Relaxed structures: Ba0.5Pb0.5ZrO3/Sr0.5Pb0.5HfO3 on Sr0.5Pb0.5HfO3(001)

Each layer is strained to the substrate's lattice, and an alloy is one ordered cell. In a superlattice, the layers' middles were held while the interfaces relaxed.

Bulk Ba0.5Pb0.5ZrO3, strained in its (001) plane, started from a⁻a⁻c⁺ tilts (Ba0.5Pb0.5ZrO3), relaxed in r2SCAN:
{"group": "Cmcm", "cell": {"a": 8.198, "b": 8.198, "c": 8.487}, "sites": [["Ba", "4c", 0, 0.0098, 0.75], ["O", "8e", 0.2143, 0, 0], ["O", "8f", 0, 0.284, 0.5281], ["O", "8g", 0.2169, 0.26, 0.25], ["Pb", "4c", 0, 0.4771, 0.25], ["Zr", "8d", 0.25, 0.25, 0]]}

Bulk Ba0.5Pb0.5ZrO3, strained in its (001) plane, started from a⁻a⁻c⁻ tilts (Ba0.5Pb0.5ZrO3), relaxed in r2SCAN:
{"group": "P2/c", "cell": {"a": 5.797, "b": 5.797, "c": 8.492, "beta": 90.25}, "sites": [["Ba", "2f", 0.5, 0.4976, 0.25], ["O", "2e", 0, 0.4642, 0.75], ["O", "2f", 0.5, 0.0164, 0.75], ["O", "4g", 0.2068, 0.2072, 0.0097], ["O", "4g", 0.2919, 0.2925, 0.4931], ["Pb", "2e", 0, 0.0236, 0.75], ["Zr", "2c", 0, 0.5, 0], ["Zr", "2d", 0.5, 0, 0]]}

A superlattice of the two layers (5 Ba, 13 Hf, 72 O, 12 Pb, 7 Sr and 11 Zr atoms), relaxed in r2SCAN:
120
Lattice="5.797 0 0 0 5.797 0 0 0 49.9681" pbc="T T T"
Hf 2.924 2.901 0.015
Zr 5.787 5.785 0.005
O 4.125 1.237 0.074
O 4.546 4.143 0.338
O 0.173 0.22 2.133
O 2.603 2.806 2.12
Ba 2.941 5.732 2.12
Pb 0.095 2.756 2.163
O 4.539 4.148 4.008
O 4.137 1.245 4.21
Zr 2.885 2.897 4.243
Zr 5.794 5.791 4.244
O 1.651 4.555 4.275
O 1.245 1.646 4.496
Ba 2.842 0.058 6.366
O 3.152 3.023 6.365
Pb 5.665 3.03 6.374
O 5.651 5.555 6.368
O 1.252 1.647 8.248
Zr 0 0 8.487
O 4.141 1.242 8.487
Zr 2.898 2.898 8.487
O 1.656 4.555 8.487
O 4.545 4.15 8.725
O 0.133 0.25 10.608
Pb 0.133 2.766 10.608
O 2.649 2.765 10.608
Ba 2.955 5.74 10.608
O 4.545 4.15 12.492
Zr 0 0 12.73
O 4.141 1.242 12.73
Zr 2.898 2.898 12.73
O 1.656 4.555 12.73
O 1.252 1.647 12.968
Ba 2.842 0.057 14.852
O 3.148 3.032 14.852
Pb 5.664 3.031 14.852
O 5.664 5.547 14.852
O 1.254 1.641 16.731
O 4.143 1.244 17.006
Zr 2.891 2.897 16.977
O 1.655 4.552 16.958
Zr 0.001 5.79 16.982
O 4.541 4.149 17.212
O 0.168 0.22 19.105
Pb 0.112 2.752 19.07
O 2.613 2.802 19.106
Ba 2.949 5.729 19.109
O 4.588 4.114 20.909
O 4.099 1.197 21.192
Zr 2.93 2.902 21.233
Zr 5.793 5.79 21.243
O 1.702 4.595 21.402
O 1.241 1.663 21.485
Sr 2.889 0.099 23.319
O 3.244 2.952 23.307
Pb 5.795 2.99 23.274
O 5.47 5.641 23.31
O 1.295 1.608 25.026
O 1.668 4.562 25.169
Hf 2.891 2.898 25.367
Hf 0.014 5.796 25.373
O 4.144 1.243 25.56
O 4.514 4.184 25.697
O 0.375 0.09 27.422
Pb 5.758 2.832 27.416
O 2.53 2.913 27.42
Sr 2.927 5.673 27.412
O 4.509 4.186 29.144
O 4.142 1.244 29.233
Hf 0 0.002 29.477
Hf 2.901 2.896 29.474
O 1.653 4.548 29.711
O 1.29 1.61 29.806
Sr 2.873 0.125 31.524
O 3.279 2.861 31.527
Pb 0.046 2.973 31.527
O 5.411 5.721 31.527
O 1.295 1.605 33.252
O 1.647 4.544 33.326
Hf 0 0 33.581
Hf 2.898 2.898 33.581
O 4.15 1.253 33.835
O 4.502 4.192 33.909
O 0.391 0.072 35.629
Pb 5.75 2.822 35.629
O 2.515 2.939 35.629
Sr 2.923 5.671 35.629
O 4.502 4.192 37.349
O 4.15 1.253 37.423
Hf 0 0 37.677
Hf 2.898 2.898 37.677
O 1.647 4.544 37.931
O 1.295 1.605 38.006
Sr 2.874 0.126 39.726
O 3.282 2.858 39.726
Pb 0.047 2.975 39.726
O 5.406 5.725 39.726
O 1.292 1.608 41.44
O 1.65 4.547 41.533
Hf 5.795 0.001 41.771
Hf 2.9 2.897 41.775
O 4.145 1.248 42.021
O 4.504 4.19 42.105
O 0.38 0.099 43.82
Pb 5.756 2.82 43.826
O 2.522 2.914 43.824
Sr 2.922 5.675 43.83
O 4.509 4.187 45.538
O 4.143 1.247 45.671
Hf 2.89 2.9 45.875
Hf 0.007 5.792 45.863
O 1.664 4.562 46.073
O 1.291 1.61 46.215
Sr 2.884 0.094 47.919
O 3.236 2.956 47.929
O 5.456 5.662 47.917
Pb 0.015 2.961 47.958
O 1.278 1.636 49.717
O 1.674 4.56 49.814
